Relaxed point defects in Zn2SnSiN4 (Pmn21)

Each is one defect in a periodic cell, named by the atoms that it adds and removes. Nearby atoms may have rearranged, and its site needn't be the most stable one. Unless it was free, the lattice is the bulk crystal's, which may come from another functional.

Cr in place of one Sn atom (CrN32Si8Sn7Zn16, atomic moments summing to 1.8 μB), relaxed in r2SCAN:
64
Lattice="6.3482 5.6235 -5.2562 6.3482 -5.6235 -5.2562 -6.3482 5.6235 -5.2562" pbc="T T T"
N 6.351 3.799 -14.025
N 4.714 6.707 -13.675
Zn 4.786 4.733 -13.146
Si 3.211 7.481 -13.127
N 3.16 1.808 -11.394
N 9.54 1.808 -11.394
N 3.169 7.447 -11.387
N 6.349 2.12 -11.068
N 1.416 4.61 -11.079
N 4.928 4.622 -11.105
Zn 4.805 6.573 -10.581
Zn 1.553 0.94 -10.478
Zn 4.761 0.931 -10.513
Zn 7.938 0.931 -10.514
Zn 11.148 0.94 -10.479
Si 0.003 3.741 -10.495
Sn 3.182 3.668 -10.52
Si 6.35 3.786 -10.507
Zn 1.58 6.55 -10.514
Si 0.003 9.409 -10.512
N 6.35 3.802 -8.763
N 0.002 3.648 -8.728
N 4.567 0.992 -8.467
N 8.134 0.991 -8.469
N 3.187 3.511 -8.452
N -1.741 6.602 -8.466
N 1.746 6.601 -8.467
N 4.603 6.634 -8.514
N 3.156 -2.116 -8.435
N 9.544 -2.117 -8.436
N 1.64 1.084 -8.419
Zn 1.567 -0.889 -7.889
Zn 4.76 -0.943 -7.886
Zn 7.939 -0.943 -7.887
Si 3.141 1.858 -7.87
Sn 6.351 1.942 -7.896
Cr 0.003 1.957 -7.913
Zn -1.577 4.649 -7.887
Zn 1.582 4.649 -7.888
Zn 4.756 4.707 -7.89
Si 3.176 7.453 -7.886
Sn 0.004 7.572 -7.882
N 3.184 1.823 -6.129
N 0.002 2.16 -6.02
N 6.35 -3.517 -5.85
N -1.433 4.632 -5.851
N 1.437 4.633 -5.853
N 1.423 -1.001 -5.848
N 4.937 -1.015 -5.822
N 6.35 2.123 -5.828
N -4.922 4.634 -5.84
N 4.927 4.634 -5.84
Sn 3.17 -1.955 -5.265
Zn 1.547 0.95 -5.325
Zn 4.773 0.926 -5.257
Sn -3.178 3.676 -5.251
Sn 3.18 3.677 -5.252
Si 0.003 3.787 -5.311
N 0.001 3.783 -3.557
N 1.748 1.01 -3.258
N 3.167 -2.112 -3.196
Zn 1.597 -0.917 -2.634
Si 3.176 1.829 -2.629
Sn 0.001 1.944 -2.648

Cr in place of one Sn atom (CrN32Si8Sn7Zn16, charge -2, atomic moments summing to 3.3 μB), loosely relaxed in r2SCAN:
64
Lattice="6.3482 5.6235 -5.2562 6.3482 -5.6235 -5.2562 -6.3482 5.6235 -5.2562" pbc="T T T"
N 6.35 3.809 -14.015
N 4.55 6.64 -13.736
Zn 4.759 4.76 -13.148
N 3.178 1.814 -11.401
N 9.522 1.814 -11.4
N 3.144 7.446 -11.398
N 6.351 2.129 -11.073
N 1.433 4.62 -11.116
N 4.924 4.619 -11.101
Zn 4.799 6.583 -10.575
Zn 4.769 0.921 -10.514
Zn 7.931 0.921 -10.513
Zn 1.556 0.959 -10.46
Zn 11.145 0.96 -10.459
Sn 3.176 3.666 -10.511
Si 0.002 3.77 -10.506
Si 6.351 3.796 -10.511
Zn 1.578 6.542 -10.506
Si 0.002 9.422 -10.501
N 6.35 -1.789 -8.768
N 0.002 3.734 -8.802
N 6.351 3.823 -8.766
N 1.805 1.015 -8.481
N 4.634 1.017 -8.475
N 8.069 1.017 -8.474
N -1.737 6.603 -8.465
N 1.741 6.604 -8.463
N 4.586 6.623 -8.487
N 3.161 -2.127 -8.446
N 9.538 -2.126 -8.445
N 3.204 3.509 -8.443
Zn 1.591 -0.863 -7.892
Zn 4.751 -0.92 -7.896
Zn 7.949 -0.919 -7.895
Si 3.174 1.83 -7.897
Si 9.528 1.83 -7.895
Cr 0.004 1.889 -7.907
Sn 6.351 1.969 -7.876
Zn -1.536 4.611 -7.906
Zn 1.539 4.612 -7.905
Zn 4.749 4.712 -7.885
Si -3.162 7.453 -7.886
Si 3.167 7.453 -7.885
Sn 0.001 7.577 -7.883
N 3.209 1.823 -6.143
N 6.35 -3.496 -5.884
N 4.92 -1.004 -5.861
N 1.429 -1.004 -5.845
N 0.003 2.104 -5.786
N 6.35 2.135 -5.804
N -4.925 4.633 -5.842
N -1.42 4.62 -5.848
N 1.421 4.619 -5.847
N 4.93 4.634 -5.842
Sn 3.176 -1.957 -5.255
Zn 4.774 0.919 -5.251
Zn 1.556 0.959 -5.32
Sn -3.169 3.673 -5.259
Si 0 3.737 -5.27
Sn 3.174 3.673 -5.259
N 3.147 -2.115 -3.187
N 1.767 0.999 -3.232
Sn 0.003 1.959 -2.693
Zn 1.605 -0.911 -2.629

Cr in place of one Sn atom (CrN32Si8Sn7Zn16, charge -1, atomic moments summing to 2.6 μB), relaxed in r2SCAN:
64
Lattice="6.3482 5.6235 -5.2562 6.3482 -5.6235 -5.2562 -6.3482 5.6235 -5.2562" pbc="T T T"
N 6.349 3.812 -14.015
N 4.586 6.673 -13.706
Zn 4.762 4.752 -13.148
N 3.173 1.814 -11.397
N 9.528 1.815 -11.397
N 3.147 7.446 -11.391
N 6.35 2.13 -11.072
N 1.418 4.609 -11.094
N 4.925 4.626 -11.103
Zn 4.808 6.592 -10.591
Zn 4.771 0.925 -10.514
Zn 7.93 0.927 -10.514
Zn 11.13 0.948 -10.462
Zn 1.57 0.951 -10.458
Si 0.003 3.747 -10.481
Sn 3.18 3.671 -10.515
Si 6.351 3.796 -10.508
Zn 1.577 6.543 -10.507
Si 0.003 9.421 -10.501
N 6.349 3.82 -8.764
N 0.001 3.68 -8.749
N 4.62 0.999 -8.47
N 8.076 0.999 -8.469
N -1.74 6.603 -8.464
N 1.745 6.604 -8.464
N 4.6 6.636 -8.507
N 3.16 -2.12 -8.445
N 9.537 -2.122 -8.444
N 1.76 1.054 -8.441
N 3.207 3.511 -8.448
Zn 1.587 -0.872 -7.891
Zn 4.764 -0.938 -7.893
Zn 7.935 -0.938 -7.892
Si 3.182 1.844 -7.881
Si 9.517 1.842 -7.884
Cr 0.001 1.886 -7.933
Sn 6.349 1.968 -7.881
Zn -1.557 4.622 -7.9
Zn 1.561 4.62 -7.9
Zn 4.754 4.717 -7.887
Si -3.169 7.453 -7.886
Si 3.173 7.456 -7.886
Sn 0.003 7.577 -7.885
N 3.211 1.824 -6.133
N 0.008 2.134 -5.95
N -1.426 4.625 -5.852
N 1.432 4.627 -5.851
N 6.35 -3.517 -5.845
N 1.428 -0.998 -5.846
N 4.936 -1.015 -5.839
N 6.352 2.134 -5.811
N -4.923 4.639 -5.838
N 4.929 4.637 -5.839
Sn 3.173 -1.953 -5.258
Zn 4.779 0.919 -5.251
Zn 1.55 0.967 -5.332
Sn -3.174 3.674 -5.26
Sn 3.179 3.676 -5.259
Si 0.004 3.755 -5.303
N 0.001 3.787 -3.544
N 1.754 1.011 -3.251
N 3.144 -2.113 -3.192
Zn 1.598 -0.908 -2.631
Sn 0.002 1.946 -2.645

Cr in place of one Sn atom (CrN32Si8Sn7Zn16, charge +1, atomic moments summing to 0.9 μB), relaxed in r2SCAN:
64
Lattice="6.3482 5.6235 -5.2562 6.3482 -5.6235 -5.2562 -6.3482 5.6235 -5.2562" pbc="T T T"
N 6.351 3.798 -14.027
N 4.757 6.745 -13.644
Zn 4.796 4.723 -13.145
Si 3.211 7.496 -13.115
N 3.155 1.802 -11.39
N 9.546 1.801 -11.388
N 3.183 7.45 -11.379
N 6.351 2.118 -11.064
N 1.414 4.606 -11.069
N 4.931 4.621 -11.11
Zn 4.786 6.547 -10.563
Zn 1.548 0.931 -10.495
Zn 4.76 0.935 -10.51
Zn 7.939 0.934 -10.51
Zn 11.154 0.931 -10.494
Si 0.003 3.73 -10.513
Sn 3.184 3.664 -10.528
Si 6.351 3.783 -10.507
Zn 1.578 6.55 -10.514
Si 0.003 9.406 -10.513
N 6.351 3.802 -8.762
N 0.003 3.594 -8.721
N 4.553 0.993 -8.464
N 8.149 0.994 -8.463
N 3.177 3.516 -8.457
N -1.739 6.603 -8.47
N 1.745 6.603 -8.469
N 4.605 6.636 -8.515
N 3.153 -2.111 -8.427
N 9.547 -2.11 -8.427
N 1.598 1.121 -8.388
Zn 1.557 -0.9 -7.889
Zn 4.76 -0.942 -7.886
Zn 7.939 -0.941 -7.885
Si 3.143 1.873 -7.86
Sn 6.351 1.941 -7.899
Cr 0.004 1.969 -7.907
Zn -1.596 4.666 -7.884
Zn 1.602 4.665 -7.884
Zn 4.759 4.707 -7.888
Si -3.17 7.454 -7.883
Si 3.176 7.453 -7.881
Sn 0.003 7.571 -7.88
N 3.172 1.827 -6.124
N 0.002 2.169 -6.089
N 6.351 -3.525 -5.855
N 1.423 -1.002 -5.854
N -1.437 4.634 -5.859
N 1.441 4.634 -5.859
N 4.94 -1.018 -5.813
N 6.351 2.12 -5.831
N -4.92 4.632 -5.836
N 4.925 4.632 -5.836
Sn 3.169 -1.959 -5.272
Zn 1.569 0.925 -5.308
Zn 4.777 0.926 -5.259
Si 0.002 3.816 -5.32
Sn -3.176 3.682 -5.239
Sn 3.181 3.682 -5.24
N 0.002 3.781 -3.571
N 1.749 1.013 -3.259
N 3.177 -2.108 -3.2
Sn 0.003 1.947 -2.654
Zn 1.595 -0.916 -2.632

Cr in place of one Sn atom (CrN80Si20Sn19Zn40, charge +2), relaxed in r2SCAN:
160
Lattice="-12.6963 0 0 -6.3482 -5.6235 10.5124 -6.3482 11.247 5.2562" pbc="T T T"
N -12.696 3.535 1.813
N -8.156 1.005 2.038
N -4.54 1.004 2.037
N -14.246 1.147 2.128
N -11.146 1.146 2.128
N -9.535 3.512 2.05
N -3.163 3.512 2.05
Zn -14.259 -0.933 2.631
Zn -11.138 -0.931 2.631
Zn -7.958 -0.929 2.625
Zn -4.739 -0.932 2.626
Sn -6.347 1.931 2.607
Si -3.144 1.877 2.648
Cr -12.697 1.969 2.602
Zn -14.332 4.687 2.631
Zn -11.063 4.688 2.628
Zn -7.93 4.695 2.617
Zn -4.77 4.697 2.617
Si -9.553 1.877 2.65
N -12.697 2.207 4.331
N -15.85 1.835 4.38
N -9.543 1.834 4.382
N -15.875 7.441 4.366
N -9.52 7.439 4.366
N -14.137 4.643 4.641
N -11.257 4.642 4.638
N -14.122 -0.998 4.658
N -11.272 -0.998 4.659
N -7.775 -0.993 4.662
N -4.92 -0.995 4.663
N -6.347 2.115 4.675
N -7.771 4.623 4.651
N -4.927 4.625 4.651
N -12.698 7.751 4.695
N -6.35 7.757 4.681
Zn -14.308 0.9 5.229
Zn -11.086 0.901 5.229
Si -6.348 3.785 5.248
Si -12.697 3.852 5.192
Zn -17.475 6.561 5.242
Zn -7.92 6.558 5.243
Sn -15.867 9.297 5.245
Sn -9.525 9.295 5.244
Sn -15.877 -1.962 5.262
Sn -9.514 -1.959 5.262
Si -12.697 -1.843 5.258
Si -6.348 -1.83 5.257
Zn -7.919 0.928 5.257
Zn -4.774 0.926 5.253
Sn -15.882 3.694 5.268
Sn -9.512 3.693 5.269
Zn -14.28 6.584 5.257
Zn -11.117 6.583 5.254
Si -12.696 9.42 5.253
Si -6.348 9.415 5.255
N -12.696 3.768 6.92
N -12.697 -1.82 6.997
N -6.347 -1.809 7.003
N -6.347 3.804 6.989
N -19.045 9.432 6.999
N -12.697 9.451 7
N -15.873 -2.12 7.335
N -9.519 -2.119 7.336
N -17.293 0.995 7.291
N -14.434 1.009 7.252
N -10.959 1.01 7.252
N -8.099 0.995 7.292
N -15.867 3.507 7.322
N -9.525 3.507 7.323
N -17.295 6.627 7.281
N -14.445 6.636 7.289
N -10.947 6.636 7.287
N -8.097 6.626 7.282
N -15.894 9.147 7.319
N -9.501 9.145 7.318
Sn -6.347 -3.683 7.833
Si -15.872 -3.793 7.888
Si -9.519 -3.792 7.887
Sn -12.696 -3.678 7.882
Zn -17.452 -0.931 7.89
Zn -14.289 -0.928 7.87
Zn -11.108 -0.927 7.871
Zn -7.938 -0.931 7.891
Si -15.868 1.837 7.876
Si -9.524 1.837 7.876
Sn -12.697 1.952 7.881
Sn -6.348 1.958 7.875
Zn -17.453 4.7 7.878
Zn -14.282 4.698 7.862
Zn -11.108 4.698 7.861
Zn -7.936 4.699 7.879
Si -15.878 7.471 7.884
Si -9.514 7.469 7.883
Sn -19.044 7.566 7.878
Sn -12.696 7.593 7.885
N -15.89 -3.818 9.64
N -9.502 -3.817 9.639
N -15.867 1.807 9.617
N -9.526 1.807 9.617
N -15.876 7.446 9.626
N -9.516 7.444 9.625
N -19.044 -3.523 9.905
N -14.117 -0.999 9.911
N -11.278 -0.999 9.911
N -19.046 2.119 9.943
N -12.698 2.123 9.939
N -20.469 4.622 9.913
N -17.618 4.623 9.913
N -14.119 4.623 9.898
N -11.273 4.622 9.898
N -19.045 7.747 9.944
N -12.696 -3.512 9.954
N -17.632 -1.021 9.973
N -7.761 -1.02 9.974
N -12.696 7.75 9.953
Zn -17.499 -4.692 10.499
Zn -14.282 -4.702 10.502
Zn -11.108 -4.702 10.501
Zn -7.894 -4.691 10.497
Sn -15.854 -1.955 10.493
Sn -9.539 -1.954 10.493
Si -19.045 -1.896 10.49
Si -12.697 -1.845 10.506
Zn -17.473 0.934 10.499
Zn -14.273 0.93 10.506
Zn -11.123 0.932 10.503
Zn -7.922 0.935 10.504
Sn -15.868 3.668 10.494
Sn -9.524 3.669 10.494
Si -19.043 3.787 10.508
Si -12.696 3.792 10.502
Zn -20.62 6.548 10.507
Zn -14.279 6.547 10.493
Zn -11.113 6.547 10.494
Zn -17.469 6.55 10.507
N -12.695 3.81 12.247
N -12.697 -1.835 12.251
N -19.042 3.806 12.251
N -20.781 0.976 12.548
N -17.308 0.976 12.544
N -14.446 0.992 12.541
N -10.946 0.993 12.54
N -14.451 6.615 12.538
N -10.94 6.614 12.539
N -22.213 3.489 12.563
N -15.873 3.489 12.563
N -20.794 6.623 12.551
N -17.293 6.624 12.55
Si -22.216 1.829 13.135
Si -15.872 1.828 13.134
Sn -19.044 1.962 13.138
Sn -12.696 1.955 13.124
Zn -20.64 4.69 13.127
Zn -17.443 4.69 13.128
Zn -14.297 4.688 13.13
Zn -11.092 4.688 13.13
N -23.966 4.637 15.189
N -20.471 4.627 15.171
N -17.618 4.626 15.171
N -14.124 4.638 15.189
